Relaxed structures from a DFT study of these cases:
- Pt in place of one Cu atom 1.0 Å below the Al-terminated θ-CuAl2(001) surface
- Pt in place of one Cu atom 3.5 Å below the Al-terminated θ-CuAl2(001) surface

They can include metastable forms, forms that only their symmetry keeps from distorting, and reference structures, such as a clean host or a free molecule. Many lattices were held, and may come from another functional. Learned potentials proposed many of the starting structures, and made any amorphous part.

A slab (48 Al, 19 Cu and 1 Pt atoms), relaxed in rev-vdW-DF2 with the first 24 atoms held:
68
Lattice="8.5418 0 0 0 8.5418 0 0 0 25.7" pbc="T T F"
Al 2.135 0.783 5.5
Al 5.054 2.135 5.5
Al 7.758 2.135 5.5
Al 2.135 3.488 5.5
Al 6.406 5.054 5.5
Al 0.783 6.406 5.5
Al 3.488 6.406 5.5
Al 6.406 7.758 5.5
Cu 0 0 6.717
Cu 4.271 0 6.717
Cu 0 4.271 6.717
Cu 4.271 4.271 6.717
Al 6.406 0.783 7.934
Al 0.783 2.135 7.934
Al 3.488 2.135 7.934
Al 6.406 3.488 7.934
Al 2.135 5.054 7.934
Al 5.054 6.406 7.934
Al 7.758 6.406 7.934
Al 2.135 7.758 7.934
Cu 0 0 9.15
Cu 4.271 0 9.15
Cu 0 4.271 9.15
Cu 4.271 4.271 9.15
Al 2.131 0.782 10.353
Al 5.055 2.141 10.353
Al 7.769 2.134 10.366
Al 2.137 3.497 10.366
Al 6.406 5.044 10.366
Al 0.774 6.407 10.365
Al 3.488 6.4 10.353
Al 6.413 7.759 10.354
Cu 4.272 8.541 11.541
Cu 0.001 0 11.569
Cu 0.001 4.27 11.562
Cu 4.271 4.27 11.569
Al 6.412 0.772 12.748
Al 3.501 2.138 12.748
Al 5.046 6.401 12.748
Al 2.133 7.767 12.748
Al 0.778 2.131 12.775
Al 6.404 3.494 12.774
Al 2.14 5.045 12.775
Al 7.768 6.409 12.774
Cu 4.272 8.539 13.941
Cu 0.001 4.269 13.971
Cu 4.272 4.269 14.009
Cu 0.001 8.541 14.009
Al 2.148 0.788 15.132
Al 5.063 2.122 15.132
Al 3.48 6.415 15.132
Al 6.397 7.749 15.132
Al 7.756 2.123 15.19
Al 2.146 3.482 15.19
Al 6.397 5.056 15.19
Al 0.787 6.415 15.19
Cu 4.271 8.539 16.394
Cu 4.272 4.269 16.499
Cu 0 8.54 16.499
Pt 0.001 4.269 16.578
Al 6.371 0.713 17.486
Al 0.927 2.095 17.469
Al 3.556 2.099 17.486
Al 6.369 3.341 17.468
Al 2.175 5.195 17.469
Al 4.987 6.439 17.486
Al 7.615 6.443 17.469
Al 2.169 7.824 17.486

A slab (48 Al, 19 Cu and 1 Pt atoms), relaxed in rev-vdW-DF2 with the first 24 atoms held:
68
Lattice="8.5418 0 0 0 8.5418 0 0 0 25.7" pbc="T T F"
Al 2.135 0.783 5.5
Al 5.054 2.135 5.5
Al 7.758 2.135 5.5
Al 2.135 3.488 5.5
Al 6.406 5.054 5.5
Al 0.783 6.406 5.5
Al 3.488 6.406 5.5
Al 6.406 7.758 5.5
Cu 0 0 6.717
Cu 4.271 0 6.717
Cu 0 4.271 6.717
Cu 4.271 4.271 6.717
Al 6.406 0.783 7.934
Al 0.783 2.135 7.934
Al 3.488 2.135 7.934
Al 6.406 3.488 7.934
Al 2.135 5.054 7.934
Al 5.054 6.406 7.934
Al 7.758 6.406 7.934
Al 2.135 7.758 7.934
Cu 0 0 9.15
Cu 4.271 0 9.15
Cu 0 4.271 9.15
Cu 4.271 4.271 9.15
Al 2.143 0.785 10.362
Al 5.043 2.131 10.364
Al 7.757 2.142 10.362
Al 2.131 3.499 10.364
Al 6.411 5.043 10.364
Al 0.785 6.399 10.361
Al 3.499 6.411 10.364
Al 6.4 7.757 10.361
Cu 0 0 11.509
Cu 4.271 0 11.57
Cu 0 4.271 11.571
Cu 4.271 4.271 11.555
Al 6.404 0.774 12.77
Al 0.775 2.139 12.77
Al 3.482 2.129 12.751
Al 6.413 3.481 12.75
Al 2.129 5.059 12.751
Al 5.061 6.413 12.75
Al 7.768 6.403 12.77
Al 2.14 7.767 12.77
Cu 4.271 4.271 13.949
Cu 4.272 -0.001 14.001
Cu 0 4.27 14.002
Pt 0.001 0 14.062
Al 5.068 2.139 15.136
Al 2.14 3.475 15.137
Al 6.403 5.065 15.137
Al 3.475 6.402 15.137
Al 2.156 0.778 15.233
Al 7.765 2.154 15.236
Al 0.777 6.387 15.236
Al 6.388 7.762 15.234
Cu 4.271 4.27 16.381
Cu 4.273 -0.001 16.495
Cu 0.001 4.27 16.497
Cu 0.001 8.54 16.712
Al 6.363 0.947 17.474
Al 0.949 2.178 17.474
Al 3.58 2.17 17.498
Al 6.371 3.578 17.499
Al 2.171 4.966 17.499
Al 4.963 6.37 17.499
Al 7.594 6.361 17.475
Al 2.182 7.597 17.475
